Relaxed structures: Pnma Sr3GeO(010) on I4/mmm SrO2(001)

1 cell of Sr3GeO(010) on 4 of SrO2(001), with [001] along [100]; the film is strained by −0.8% and −0.9% in the plane and +0.6% along its normal. The learned potential PET-MAD placed the film on the substrate, for up to three pairs of terminations. DFT then relaxed up to 6 Å on each side of the interface, with the rest of the substrate held and the rest of the film rigid, and the same atoms of each slab alone.

The interface (10 Ge, 58 O and 54 Sr atoms), relaxed in r2SCAN+rVV10:
122
Lattice="7.0633 0 0 0 7.0633 0 0 0 60.48" pbc="T T F"
O 3.528 3.525 7.58
O 7.059 3.525 7.58
O 3.528 7.056 7.58
O 7.059 7.056 7.58
Sr 1.762 1.759 8.378
Sr 5.294 1.759 8.378
Sr 1.762 5.291 8.378
Sr 5.294 5.291 8.378
O 3.528 3.525 9.088
O 7.06 3.525 9.088
O 3.528 7.057 9.088
O 7.06 7.057 9.088
O 1.756 1.771 10.931
O 5.288 1.771 10.931
O 1.756 5.303 10.931
O 5.288 5.303 10.931
Sr 3.527 0.001 11.682
Sr 7.059 0.001 11.682
Sr 3.527 3.532 11.682
Sr 7.059 3.532 11.682
O 1.766 1.766 12.423
O 5.298 1.766 12.423
O 1.766 5.298 12.423
O 5.298 5.298 12.423
O 0 0 14.245
O 3.532 0 14.245
O 0 3.532 14.245
O 3.532 3.532 14.245
Sr 1.766 1.766 14.994
Sr 5.298 1.766 14.994
Sr 1.766 5.298 14.994
Sr 5.298 5.298 14.994
O 0 0 15.743
O 3.532 0 15.743
O 0 3.532 15.743
O 3.532 3.532 15.743
O 1.766 1.766 17.565
O 5.298 1.766 17.565
O 1.766 5.298 17.565
O 5.298 5.298 17.565
Sr 0 0 18.314
Sr 3.532 0 18.314
Sr 0 3.532 18.314
Sr 3.532 3.532 18.314
O 1.766 1.766 19.063
O 5.298 1.766 19.063
O 1.766 5.298 19.063
O 5.298 5.298 19.063
O 0 0 20.885
O 3.532 0 20.885
O 0 3.532 20.885
O 3.532 3.532 20.885
Sr 1.773 1.749 21.641
Sr 5.28 1.752 21.62
Sr 1.774 5.313 21.641
Sr 5.278 5.31 21.621
O 3.547 0 22.382
O 3.546 3.528 22.37
O 7.025 3.532 22.366
O 7.026 7.061 22.372
O 1.745 1.742 24.183
O 1.756 5.316 24.182
O 5.256 1.737 24.32
O 5.249 5.321 24.316
Sr 0.017 3.535 24.811
Sr 3.459 3.527 24.84
Sr 0.021 7.056 24.869
Sr 3.452 0.011 25.362
O 1.684 1.824 25.686
O 1.698 5.239 25.685
O 5.36 1.875 25.804
O 5.333 5.184 25.801
O 3.739 0.021 27.767
Sr 5.243 1.659 28.204
Sr 5.011 5.276 28.194
Sr 2.702 0.13 29.921
Ge 3.58 3.44 30.293
Sr 0.52 3.664 30.306
Ge 6.758 6.944 30.305
Sr 5.311 1.674 32.417
Sr 5.005 5.235 32.44
O 7.017 3.6 32.723
O 3.397 0.07 32.805
Sr 1.844 1.978 33.093
Sr 1.501 5.561 33.096
Sr 3.82 0.038 35.282
Ge 7.009 0.197 35.282
Sr 6.587 3.54 35.28
Ge 3.405 3.726 35.281
Sr 1.854 2.014 37.529
Sr 1.482 5.547 37.516
O 3.431 0.062 37.814
O 6.964 3.593 37.814
Sr 5.387 1.634 38.112
Sr 5.003 5.167 38.097
Sr 3.046 0.085 40.347
Ge 3.454 3.464 40.347
Sr 0.276 3.648 40.348
Ge 6.921 6.988 40.349
Sr 5.385 1.638 42.584
Sr 5.005 5.171 42.596
O 3.434 0.062 42.881
O 6.962 3.595 42.882
Sr 1.855 2.014 43.166
Sr 1.481 5.549 43.178
Sr 3.82 0.038 45.415
Ge 7.009 0.197 45.415
Sr 6.587 3.54 45.414
Ge 3.405 3.726 45.414
Sr 1.892 2.02 47.633
Sr 1.468 5.58 47.626
O 3.392 0.054 47.907
O 7.02 3.58 47.982
Sr 5.372 1.61 48.316
Sr 4.975 5.171 48.291
Ge 3.556 3.374 50.411
Ge 6.742 6.844 50.445
Sr 0.501 3.692 50.461
Sr 2.693 0.141 50.733
Sr 5.257 1.582 52.534
Sr 4.858 5.19 52.608
O 3.779 7.062 52.79

The strained slab of Pnma Sr3GeO(010) alone (10 Ge, 10 O and 30 Sr atoms), relaxed in r2SCAN+rVV10:
50
Lattice="7.0633 0 0 0 7.0633 0 0 0 38.4" pbc="T T F"
O 3.724 0.02 6.748
Sr 5.226 1.583 7.03
Sr 4.796 5.206 6.958
Sr 2.667 0.155 8.836
Ge 3.529 3.403 9.147
Sr 0.445 3.695 9.137
Ge 6.68 6.877 9.125
Sr 5.304 1.641 11.259
Sr 4.929 5.207 11.287
O 6.968 3.603 11.569
O 3.344 0.076 11.652
Sr 1.83 2.022 11.94
Sr 1.427 5.587 11.947
Sr 3.769 0.052 14.134
Ge 6.959 0.211 14.134
Sr 6.537 3.554 14.132
Ge 3.355 3.74 14.133
Sr 1.804 2.028 16.381
Sr 1.432 5.561 16.368
O 3.381 0.076 16.666
O 6.914 3.607 16.666
Sr 4.952 5.181 16.949
Sr 5.337 1.648 16.964
Sr 2.996 0.099 19.199
Ge 3.403 3.478 19.2
Sr 0.226 3.662 19.2
Ge 6.871 7.002 19.201
Sr 5.335 1.652 21.437
Sr 4.955 5.185 21.448
O 3.384 0.076 21.734
O 6.912 3.608 21.734
Sr 1.805 2.028 22.018
Sr 1.431 5.563 22.03
Sr 3.769 0.052 24.267
Ge 6.959 0.211 24.267
Sr 6.537 3.554 24.266
Ge 3.355 3.74 24.266
Sr 1.841 2.034 26.485
Sr 1.417 5.594 26.478
O 3.341 0.068 26.759
O 6.97 3.594 26.834
Sr 4.925 5.185 27.143
Sr 5.322 1.624 27.168
Ge 3.506 3.388 29.263
Sr 0.451 3.706 29.313
Ge 6.692 6.858 29.297
Sr 2.643 0.155 29.585
Sr 5.207 1.596 31.386
Sr 4.808 5.204 31.46
O 3.729 0.013 31.642
